Relaxed crystal structures

CsPbI3 (Pnma), relaxed in PBE:
{"group": "Pnma", "cell": {"a": 9.11, "b": 12.641, "c": 8.739}, "sites": [["Cs", "4c", 0.071, 0.25, 0.4768], ["Pb", "4a", 0, 0, 0], ["I", "4c", 0.4888, 0.25, 0.5822], ["I", "8d", 0.2021, 0.5409, 0.6985]]}

Cs2PtBr6 (Fm-3m), relaxed in PBE:
{"group": "Fm-3m", "cell": {"a": 11.059}, "sites": [["Cs", "8c", 0.25, 0.25, 0.25], ["Pt", "4a", 0, 0, 0], ["Br", "24e", 0.2269, 0, 0]]}

Cs2PbCl6 (Fm-3m), relaxed in PBE:
{"group": "Fm-3m", "cell": {"a": 10.852}, "sites": [["Cs", "8c", 0.25, 0.25, 0.25], ["Pb", "4a", 0, 0, 0], ["Cl", "24e", 0.2373, 0, 0]]}

PbCl2 (Pnma), relaxed in PBE:
{"group": "Pnma", "cell": {"a": 7.802, "b": 4.58, "c": 9.476}, "sites": [["Pb", "4c", 0.2349, 0.25, 0.0787], ["Cl", "4c", 0.1415, 0.25, 0.4153], ["Cl", "4c", 0.0081, 0.25, 0.8478]]}
